Relaxed point defects in Ti2InN (P63/mmc)

Each is one defect in a periodic cell, named by the atoms that it adds and removes. Nearby atoms may have rearranged, and its site needn't be the most stable one. Unless it was free, the lattice is the bulk crystal's, which may come from another functional.

One interstitial Cl atom (ClIn18N18Ti36, net moment 0.3 μB), relaxed in r2SCAN with the lattice free:
73
Lattice="4.6199 8.0019 0 4.6199 -8.0019 0 0 0.0001 -14.3062" pbc="T T T"
N 4.623 -2.67 -14.285
N 6.161 -0.005 -14.285
N 3.08 5.332 -14.285
N 6.161 -5.328 -14.246
N 3.09 -0.008 -14.246
N 9.233 -0.008 -14.246
N 4.662 2.688 -14.223
N 7.66 2.688 -14.223
N 6.161 5.284 -14.223
Ti 6.161 -1.782 -13.163
Ti 4.628 -4.43 -13.136
Ti 3.101 -1.786 -13.136
Ti 1.541 0.886 -13.127
Ti 4.635 0.871 -13.136
Ti 7.688 0.871 -13.136
Ti 3.075 3.572 -13.136
Ti 6.161 3.553 -13.136
Ti 4.602 6.216 -13.136
In 4.62 -6.226 -10.753
In 3.09 -3.555 -10.756
In 6.161 -3.548 -10.751
In 1.541 -0.894 -10.753
In 4.631 -0.898 -10.751
In 7.692 -0.898 -10.751
In 3.083 1.776 -10.753
In 6.161 1.765 -10.756
In 4.613 4.447 -10.756
Ti 4.619 -4.43 -8.365
Ti 3.097 -1.793 -8.365
Ti 1.541 0.886 -8.375
Ti 4.639 0.878 -8.364
Ti 7.684 0.878 -8.365
Ti 3.084 3.572 -8.364
Ti 6.161 3.553 -8.377
Ti 4.606 6.209 -8.364
Ti 6.161 -1.782 -8.329
N 6.161 -5.311 -7.28
N 3.105 -0.017 -7.28
N 9.218 -0.017 -7.28
N 4.682 2.699 -7.294
N 7.641 2.699 -7.294
N 6.161 5.261 -7.294
N 4.623 -2.67 -7.221
N 6.161 -0.006 -7.221
N 3.079 5.332 -7.221
Ti 4.509 -6.162 -6.24
Ti 1.542 -1.023 -6.24
Ti 3.194 1.84 -6.24
Ti 3.082 -3.56 -6.085
Ti 6.161 -3.547 -6.075
Ti 4.632 -0.899 -6.075
Ti 7.691 -0.899 -6.075
Ti 6.161 1.775 -6.085
Ti 4.621 4.442 -6.085
Cl 1.542 0.886 -5.004
In 4.606 -4.445 -3.581
In 3.077 -1.797 -3.581
In 6.161 -1.782 -3.581
In 4.632 0.898 -3.581
In 7.69 0.898 -3.581
In 3.097 3.557 -3.581
In 6.161 3.553 -3.581
In 4.626 6.205 -3.581
In 1.542 0.886 -2.736
Ti 3.079 -3.561 -1.103
Ti 6.161 -3.562 -1.113
Ti 4.62 -0.892 -1.113
Ti 7.703 -0.892 -1.113
Ti 6.161 1.778 -1.103
Ti 4.624 4.44 -1.103
Ti 4.529 -6.174 -0.984
Ti 1.542 -0.999 -0.984
Ti 3.174 1.828 -0.984
